Relaxed structures from a DFT study of Cu on Ge's site at the 90° Shockley partial in Ge (Fd-3m)

They can include metastable forms and reference structures, such as a clean host or a free molecule. Learned potentials proposed many of the starting structures, and made any amorphous part.

The defect in the dipole's cell (CuGe575, charge -1), relaxed in r2SCAN:
576
Lattice="19.6782 -19.7375 0.0104 21.9969 19.7375 -0.0297 0 0 16.0607" pbc="T T T"
Ge 20.5 -16.855 0.013
Ge 22.781 -16.014 0.012
Ge 15.725 -13.581 0.009
Ge 22.695 -13.555 0.009
Ge 18.044 -12.744 0.011
Ge 24.974 -12.684 0.007
Ge 11.004 -10.314 0.013
Ge 18.02 -10.276 0.008
Ge 24.954 -10.24 0.003
Ge 20.344 -9.45 0.006
Ge 20.381 -6.987 0.007
Ge 27.284 -6.972 -0.007
Ge 15.731 -6.165 0.002
Ge 22.707 -6.158 0.002
Ge 29.589 -6.159 0.014
Ge 8.614 -6.148 0.006
Ge 36.339 -3.809 -0.012
Ge 15.836 -3.693 0.003
Ge 22.819 -3.698 0.004
Ge 29.635 -3.709 0.017
Ge 3.83 -2.877 0.018
Ge 18.21 -2.882 0.002
Ge 25.152 -2.868 -0.009
Ge 18.522 -0.428 0.008
Ge 1.124 0.415 0.028
Ge 20.857 0.415 -0.011
Ge 35.504 2.791 -0.004
Ge 7.671 2.923 -0.006
Ge 21.151 2.868 0.001
Ge 14.354 3.021 0.015
Ge 30.595 3.538 0.018
Ge 23.499 3.699 -0.002
Ge 37.807 3.689 -0.009
Ge 16.658 3.764 0.002
Ge 30.644 6.054 0.003
Ge 16.72 6.2 0.004
Ge 23.608 6.161 -0.003
Ge 32.988 6.911 -0.014
Ge 19.026 7.004 -0.003
Ge 25.95 6.972 -0.002
Ge 25.982 9.441 -0.005
Ge 19.048 9.452 -0.002
Ge 14.461 10.258 0.018
Ge 21.352 10.281 -0.009
Ge 28.317 10.251 0.003
Ge 21.317 12.738 -0.012
Ge 28.292 12.732 -0.009
Ge 16.729 13.498 -0.013
Ge 23.621 13.565 -0.014
Ge 23.524 16.025 -0.016
Ge 18.904 16.829 -0.016
Ge 31.956 -2.981 0.148
Ge 3.492 -0.412 0.079
Ge 7.947 0.453 0.07
Ge 14.438 12.691 0.05
Ge 13.92 0.643 0.274
Ge 32.511 -0.649 0.789
Ge 11.6 0.652 1.304
Ge 34.821 -0.644 1.769
Ge 11.039 3.006 1.84
Ge 12.198 -6.088 1.942
Ge 12.234 -3.581 1.874
Ge 8.715 7.076 1.937
Ge 17.037 -16.86 2.017
Ge 19.332 -16.018 2.021
Ge 19.23 -13.56 2.016
Ge 26.123 -13.521 1.998
Ge 14.498 -12.806 2.016
Ge 21.534 -12.731 2.014
Ge 14.5 -10.307 2.009
Ge 21.504 -10.273 2.011
Ge 28.379 -10.239 1.981
Ge 16.839 -9.468 2.018
Ge 30.692 -9.482 2
Ge 9.837 -9.447 2.022
Ge 23.808 -9.433 2.012
Ge 30.686 -7.062 2.004
Ge 16.878 -6.987 2.021
Ge 23.841 -6.981 2.011
Ge 9.844 -6.934 2.009
Ge 19.223 -6.171 2.017
Ge 26.151 -6.159 2.002
Ge 5.036 -3.689 2.031
Ge 19.333 -3.703 2.021
Ge 26.245 -3.705 2.005
Ge 35.239 -3.037 2.017
Ge 21.683 -2.875 2.009
Ge 28.558 -2.902 2.037
Ge 7.357 -2.826 2.041
Ge 14.678 -2.819 1.987
Ge 21.954 -0.418 2
Ge 28.783 -0.437 1.964
Ge 17.488 0.421 2.037
Ge 24.318 0.411 1.952
Ge 39.355 0.413 1.976
Ge 4.261 2.889 2.013
Ge 17.716 2.878 2.014
Ge 24.644 2.863 2.003
Ge 34.16 3.511 1.996
Ge 20.038 3.703 2.01
Ge 27.033 3.658 2.005
Ge 6.505 3.773 1.979
Ge 13.268 3.902 1.995
Ge 34.153 6.036 1.991
Ge 27.118 6.133 2.003
Ge 20.145 6.16 2.005
Ge 13.295 6.309 2.007
Ge 29.488 6.906 2.029
Ge 15.608 7.033 2.011
Ge 22.464 6.994 2.003
Ge 29.507 9.414 2.008
Ge 15.613 9.461 2.021
Ge 22.5 9.455 2.001
Ge 17.907 10.275 2.008
Ge 24.821 10.281 1.999
Ge 17.872 12.716 2.007
Ge 24.796 12.747 1.997
Ge 20.157 13.553 1.999
Ge 27.118 13.578 1.998
Ge 20.059 16.004 1.992
Ge 22.335 16.847 1.991
Ge 22.009 19.308 1.995
Ge 32.98 -6.287 2.1
Ge 15.173 -0.385 2.083
Ge 4.667 0.436 2.086
Ge 31.693 2.75 2.105
Ge 32.971 -3.866 2.159
Ge 7.082 -0.354 2.195
Ge 31.073 0.35 2.451
Ge 11.738 -0.355 3.608
Ge 35.791 0.35 3.844
Ge 11.132 -2.766 3.909
Ge 38.192 -0.441 3.943
Ge 9.883 3.859 3.862
Ge 9.87 6.283 3.921
Ge 20.508 -16.851 4.029
Ge 22.787 -16.009 4.03
Ge 15.725 -13.588 4.019
Ge 22.688 -13.557 4.022
Ge 18.045 -12.752 4.022
Ge 24.976 -12.723 4.016
Ge 11.006 -10.312 4.025
Ge 18.022 -10.285 4.02
Ge 24.94 -10.279 4.015
Ge 20.344 -9.46 4.019
Ge 27.233 -9.458 3.998
Ge 13.334 -9.435 4.008
Ge 20.381 -6.997 4.019
Ge 27.238 -7.03 4.009
Ge 13.353 -6.929 3.985
Ge 29.548 -6.297 4.011
Ge 22.701 -6.164 4.017
Ge 8.684 -6.059 4.028
Ge 15.715 -6.134 4.027
Ge 29.572 -3.891 4.025
Ge 36.347 -3.783 4.048
Ge 15.791 -3.651 4.034
Ge 22.807 -3.706 4.015
Ge 8.671 -3.535 4.022
Ge 3.804 -2.887 4.029
Ge 18.186 -2.866 4.03
Ge 25.129 -2.881 4.011
Ge 3.471 -0.423 4.034
Ge 25.341 -0.422 3.993
Ge 1.142 0.423 4.007
Ge 20.856 0.416 4.037
Ge 27.658 0.379 3.953
Ge 28.154 2.813 4.041
Ge 35.485 2.818 3.979
Ge 14.29 2.912 3.981
Ge 21.157 2.871 4.017
Ge 7.617 3.019 4.014
Ge 16.604 3.709 4.017
Ge 23.503 3.703 4.008
Ge 37.805 3.681 3.987
Ge 16.697 6.162 4.017
Ge 23.616 6.169 4.007
Ge 32.994 6.914 4.009
Ge 19.008 6.979 4.012
Ge 25.96 6.989 4.004
Ge 12.158 7.077 4.014
Ge 19.039 9.43 4.009
Ge 12.153 9.496 4.02
Ge 25.998 9.465 4.004
Ge 14.47 10.24 4.038
Ge 21.342 10.268 4.01
Ge 28.34 10.291 4.007
Ge 21.31 12.726 4.006
Ge 28.339 12.789 4
Ge 16.728 13.514 4.025
Ge 23.612 13.554 4.003
Ge 23.508 16.012 3.997
Ge 18.91 16.843 4
Ge 18.49 -0.411 4.088
Ge 14.032 0.448 4.063
Ge 30.601 3.571 4.142
Ge 30.638 6.075 4.076
Ge 14.457 12.66 4.072
Ge 31.805 -3.004 4.176
Ge 8.045 0.63 4.3
Ge 31.219 -0.657 4.733
Ge 10.356 0.642 5.342
Ge 28.903 -0.641 5.77
Ge 34.9 -0.459 5.948
Ge 39.357 0.409 5.948
Ge 10.918 2.985 5.871
Ge 17.014 -16.866 6.032
Ge 19.316 -16.029 6.036
Ge 19.222 -13.569 6.034
Ge 26.12 -13.506 6.039
Ge 14.549 -12.748 6.027
Ge 21.526 -12.741 6.032
Ge 14.527 -10.269 6.013
Ge 21.493 -10.284 6.031
Ge 28.385 -10.252 6.001
Ge 23.797 -9.454 6.023
Ge 30.685 -9.453 6.036
Ge 9.837 -9.449 6.035
Ge 16.86 -9.45 6.026
Ge 16.894 -6.98 6.023
Ge 23.821 -7.006 6.026
Ge 30.681 -7.033 6.045
Ge 9.845 -6.942 6.032
Ge 19.236 -6.168 6.026
Ge 26.126 -6.199 6.019
Ge 12.193 -6.094 6.009
Ge 26.187 -3.763 6.025
Ge 5.018 -3.71 6.027
Ge 19.346 -3.707 6.025
Ge 12.223 -3.59 5.985
Ge 28.491 -3.024 6.014
Ge 21.693 -2.874 6.025
Ge 35.175 -2.929 6.024
Ge 7.319 -2.823 6.019
Ge 21.972 -0.42 6.032
Ge 24.3 0.425 6.015
Ge 4.265 2.901 6.028
Ge 17.701 2.872 6.029
Ge 24.628 2.877 6.023
Ge 13.228 3.747 5.999
Ge 20.032 3.695 6.023
Ge 27.001 3.69 6.024
Ge 34.308 3.654 6.024
Ge 6.515 3.796 6.043
Ge 34.227 6.131 6.012
Ge 13.264 6.195 6.008
Ge 20.141 6.157 6.02
Ge 27.104 6.158 6.019
Ge 15.575 6.985 6.027
Ge 22.464 6.984 6.017
Ge 29.46 6.962 6.048
Ge 8.729 7.053 5.957
Ge 15.598 9.423 6.041
Ge 22.499 9.446 6.015
Ge 29.496 9.449 6.025
Ge 17.9 10.241 6.018
Ge 24.82 10.269 6.014
Ge 17.878 12.683 6.015
Ge 24.79 12.736 6.009
Ge 20.155 13.553 6.011
Ge 27.11 13.559 6.008
Ge 20.069 16.012 6.008
Ge 22.347 16.852 6.007
Ge 22.041 19.318 5.985
Ge 32.985 -6.27 6.079
Ge 32.956 -3.851 6.135
Ge 14.635 -2.816 6.069
Ge 6.799 -0.384 6.129
Ge 4.494 0.432 6.067
Ge 17.316 0.427 6.1
Ge 31.984 2.788 6.127
Ge 14.89 -0.346 6.204
Ge 32.621 0.375 6.415
Ge 10.226 -0.389 7.621
Ge 10.853 -2.803 7.916
Ge 27.914 0.349 7.858
Ge 36.029 0.368 7.933
Ge 9.886 3.848 7.912
Ge 20.499 -16.855 8.047
Ge 22.781 -16.016 8.045
Ge 15.732 -13.571 8.042
Ge 22.693 -13.557 8.041
Ge 18.05 -12.739 8.044
Ge 24.972 -12.688 8.038
Ge 11.008 -10.305 8.044
Ge 18.023 -10.271 8.041
Ge 24.95 -10.245 8.035
Ge 13.344 -9.46 8.024
Ge 20.345 -9.449 8.039
Ge 27.251 -9.423 8.01
Ge 13.379 -6.97 8
Ge 20.381 -6.986 8.04
Ge 27.276 -6.983 8.027
Ge 15.734 -6.161 8.033
Ge 22.706 -6.159 8.037
Ge 29.582 -6.179 8.048
Ge 8.614 -6.148 8.038
Ge 36.335 -3.799 8.004
Ge 8.53 -3.669 8.028
Ge 15.838 -3.69 8.034
Ge 22.814 -3.697 8.038
Ge 18.212 -2.881 8.035
Ge 25.146 -2.871 8.032
Ge 18.522 -0.428 8.042
Ge 25.502 -0.424 7.954
Ge 38.336 -0.438 7.985
Ge 20.857 0.414 8.026
Ge 28.203 2.813 7.983
Ge 35.517 2.809 8.035
Ge 7.67 2.922 8.026
Ge 21.151 2.868 8.033
Ge 14.353 3.021 8.047
Ge 23.497 3.7 8.034
Ge 37.819 3.699 8.025
Ge 16.657 3.763 8.035
Ge 30.647 6.077 8.034
Ge 16.72 6.2 8.036
Ge 23.607 6.162 8.029
Ge 9.863 6.271 7.967
Ge 32.995 6.925 8.017
Ge 12.161 7.049 8.011
Ge 19.026 7.003 8.029
Ge 25.948 6.975 8.03
Ge 25.981 9.444 8.026
Ge 12.157 9.473 8.02
Ge 19.049 9.45 8.031
Ge 14.464 10.251 8.046
Ge 21.352 10.281 8.023
Ge 28.316 10.257 8.036
Ge 21.318 12.739 8.021
Ge 28.291 12.736 8.024
Ge 16.728 13.504 8.008
Ge 23.622 13.566 8.019
Ge 23.526 16.027 8.018
Ge 18.903 16.833 8.008
Ge 29.624 -3.734 8.062
Ge 3.832 -2.877 8.051
Ge 3.491 -0.412 8.115
Ge 1.123 0.415 8.068
Ge 7.946 0.452 8.102
Ge 30.623 3.573 8.064
Ge 14.443 12.681 8.075
Ge 31.942 -2.991 8.18
Ge 13.92 0.643 8.306
Ge 32.442 -0.631 8.679
Ge 11.6 0.652 9.336
Ge 34.758 -0.644 9.745
Ge 12.235 -3.58 9.906
Ge 11.038 3.005 9.872
Ge 19.23 -13.56 10.05
Ge 26.125 -13.517 10.03
Ge 14.497 -12.806 10.047
Ge 21.534 -12.73 10.046
Ge 14.501 -10.307 10.04
Ge 21.506 -10.272 10.044
Ge 28.381 -10.233 10.015
Ge 30.69 -9.469 10.038
Ge 23.81 -9.431 10.045
Ge 23.845 -6.98 10.045
Ge 30.688 -7.044 10.049
Ge 9.845 -6.935 10.042
Ge 26.154 -6.154 10.037
Ge 12.199 -6.088 9.974
Ge 26.257 -3.703 10.042
Ge 35.224 -3.03 10.021
Ge 21.688 -2.874 10.046
Ge 14.679 -2.818 10.019
Ge 21.977 -0.419 10.027
Ge 28.812 -0.43 9.97
Ge 24.353 0.403 9.983
Ge 39.345 0.41 10.027
Ge 4.263 2.891 10.045
Ge 17.717 2.879 10.046
Ge 24.659 2.858 10.026
Ge 34.149 3.508 10.025
Ge 27.052 3.644 10.02
Ge 20.039 3.702 10.042
Ge 6.506 3.776 10.011
Ge 13.268 3.902 10.028
Ge 34.154 6.034 10.02
Ge 27.125 6.124 10.023
Ge 20.145 6.159 10.037
Ge 13.296 6.308 10.041
Ge 15.608 7.035 10.044
Ge 22.465 6.993 10.035
Ge 8.716 7.08 9.97
Ge 29.507 9.416 10.04
Ge 22.5 9.455 10.033
Ge 17.906 10.278 10.036
Ge 24.822 10.28 10.031
Ge 17.868 12.721 10.033
Ge 24.796 12.747 10.029
Ge 20.154 13.556 10.028
Ge 27.118 13.578 10.032
Ge 20.053 16.007 10.02
Ge 22.331 16.848 10.022
Ge 22.002 19.31 10.038
Ge 17.035 -16.862 10.054
Ge 19.331 -16.019 10.056
Ge 16.84 -9.467 10.05
Ge 9.839 -9.448 10.054
Ge 16.879 -6.986 10.053
Ge 32.986 -6.283 10.114
Ge 19.225 -6.17 10.05
Ge 5.036 -3.689 10.065
Ge 19.336 -3.702 10.055
Ge 28.563 -2.882 10.074
Ge 7.357 -2.827 10.073
Ge 15.174 -0.385 10.116
Ge 4.667 0.437 10.12
Ge 17.489 0.421 10.071
Ge 31.706 2.683 10.113
Ge 29.49 6.909 10.06
Ge 15.612 9.463 10.053
Ge 32.963 -3.866 10.202
Ge 7.082 -0.354 10.227
Ge 31.109 0.253 10.489
Ge 11.738 -0.356 11.639
Ge 11.131 -2.767 11.94
Ge 35.697 0.314 11.873
Ge 9.884 3.86 11.893
Ge 24.986 -12.705 12.048
Ge 24.96 -10.254 12.047
Ge 13.332 -9.44 12.038
Ge 27.256 -9.416 12.029
Ge 27.282 -6.975 12.043
Ge 13.352 -6.932 12.016
Ge 29.592 -6.183 12.047
Ge 22.822 -3.704 12.049
Ge 25.147 -2.876 12.048
Ge 25.395 -0.424 12.024
Ge 38.136 -0.447 11.976
Ge 1.142 0.426 12.042
Ge 27.729 0.361 12.01
Ge 35.46 2.792 12.01
Ge 14.291 2.911 12.012
Ge 21.165 2.868 12.045
Ge 7.618 3.021 12.045
Ge 16.604 3.711 12.048
Ge 23.514 3.696 12.034
Ge 37.786 3.665 12.019
Ge 16.698 6.164 12.049
Ge 23.621 6.163 12.036
Ge 9.871 6.285 11.953
Ge 32.991 6.902 12.038
Ge 19.008 6.981 12.042
Ge 25.967 6.978 12.029
Ge 12.158 7.081 12.045
Ge 19.038 9.433 12.039
Ge 26.001 9.457 12.032
Ge 21.341 10.269 12.04
Ge 28.342 10.286 12.04
Ge 21.307 12.726 12.036
Ge 28.34 12.785 12.034
Ge 16.722 13.52 12.049
Ge 23.609 13.553 12.034
Ge 23.504 16.011 12.028
Ge 18.899 16.844 12.026
Ge 20.512 -16.847 12.062
Ge 22.791 -16.001 12.062
Ge 15.715 -13.601 12.05
Ge 22.697 -13.546 12.054
Ge 18.038 -12.759 12.054
Ge 11.006 -10.32 12.057
Ge 18.02 -10.29 12.052
Ge 20.343 -9.46 12.052
Ge 20.384 -6.998 12.051
Ge 22.706 -6.16 12.051
Ge 8.684 -6.061 12.06
Ge 15.714 -6.135 12.058
Ge 36.334 -3.778 12.063
Ge 15.791 -3.652 12.066
Ge 29.689 -3.743 12.066
Ge 8.671 -3.537 12.053
Ge 3.8 -2.887 12.06
Ge 18.187 -2.866 12.062
Ge 3.47 -0.422 12.067
Ge 18.5 -0.412 12.117
Ge 14.032 0.447 12.094
Ge 20.873 0.413 12.066
Ge 28.164 2.803 12.059
Ge 30.604 3.532 12.141
Ge 30.644 6.048 12.095
Ge 12.153 9.501 12.051
Ge 14.468 10.249 12.069
Ge 14.449 12.672 12.099
Ge 31.944 -2.794 12.173
Ge 8.047 0.632 12.33
Cu 31.232 -0.577 12.7
Ge 10.357 0.643 13.372
Ge 29.084 -0.457 13.884
Ge 10.919 2.985 13.901
Ge 14.514 -10.29 14.044
Ge 28.389 -10.241 14.03
Ge 26.154 -6.151 14.049
Ge 12.192 -6.097 14.039
Ge 12.222 -3.592 14.015
Ge 28.564 -2.866 14.043
Ge 7.318 -2.823 14.049
Ge 34.786 -0.508 13.991
Ge 24.327 0.417 14.041
Ge 39.332 0.4 13.971
Ge 13.229 3.747 14.028
Ge 20.036 3.695 14.049
Ge 27.008 3.681 14.045
Ge 27.107 6.149 14.048
Ge 34.197 6.081 14.043
Ge 13.265 6.194 14.036
Ge 20.143 6.157 14.049
Ge 22.467 6.982 14.044
Ge 8.732 7.061 13.986
Ge 22.499 9.444 14.044
Ge 17.898 10.246 14.048
Ge 24.822 10.264 14.042
Ge 17.871 12.687 14.043
Ge 24.79 12.732 14.038
Ge 20.15 13.553 14.041
Ge 27.109 13.558 14.039
Ge 20.058 16.011 14.036
Ge 22.338 16.852 14.036
Ge 22.027 19.318 14.012
Ge 17.007 -16.872 14.06
Ge 19.311 -16.031 14.065
Ge 19.222 -13.569 14.064
Ge 26.124 -13.501 14.069
Ge 14.526 -12.779 14.057
Ge 21.528 -12.736 14.063
Ge 21.502 -10.276 14.061
Ge 9.836 -9.456 14.064
Ge 16.85 -9.463 14.056
Ge 23.808 -9.436 14.053
Ge 30.685 -9.437 14.061
Ge 16.888 -6.988 14.053
Ge 23.846 -6.984 14.056
Ge 30.686 -7.009 14.068
Ge 9.844 -6.947 14.063
Ge 32.987 -6.252 14.114
Ge 19.232 -6.172 14.056
Ge 32.951 -3.827 14.13
Ge 5.017 -3.712 14.056
Ge 19.347 -3.709 14.055
Ge 26.264 -3.707 14.055
Ge 35.19 -2.951 14.067
Ge 21.696 -2.875 14.054
Ge 14.634 -2.817 14.098
Ge 21.99 -0.422 14.063
Ge 4.498 0.435 14.096
Ge 17.319 0.427 14.126
Ge 31.914 2.661 14.132
Ge 4.269 2.904 14.058
Ge 17.703 2.872 14.058
Ge 24.635 2.871 14.051
Ge 34.254 3.58 14.052
Ge 6.518 3.8 14.073
Ge 29.467 6.94 14.072
Ge 15.574 6.99 14.057
Ge 15.595 9.431 14.072
Ge 29.499 9.434 14.054
Ge 6.801 -0.383 14.158
Ge 14.892 -0.347 14.233
Ge 32.427 0.176 14.534
Ge 10.226 -0.389 15.65
Ge 10.852 -2.803 15.946
Ge 27.897 0.366 15.902
Ge 35.99 0.351 15.94
Ge 9.887 3.849 15.941
Ge 27.255 -9.415 16.038
Ge 13.377 -6.974 16.03
Ge 25.495 -0.421 16.012
Ge 38.313 -0.446 16.008
Ge 28.171 2.82 16.039
Ge 9.863 6.272 15.994
Ge 12.161 7.049 16.036
Ge 12.157 9.473 16.041
Ge 13.34 -9.467 16.053
Ge 8.53 -3.669 16.057
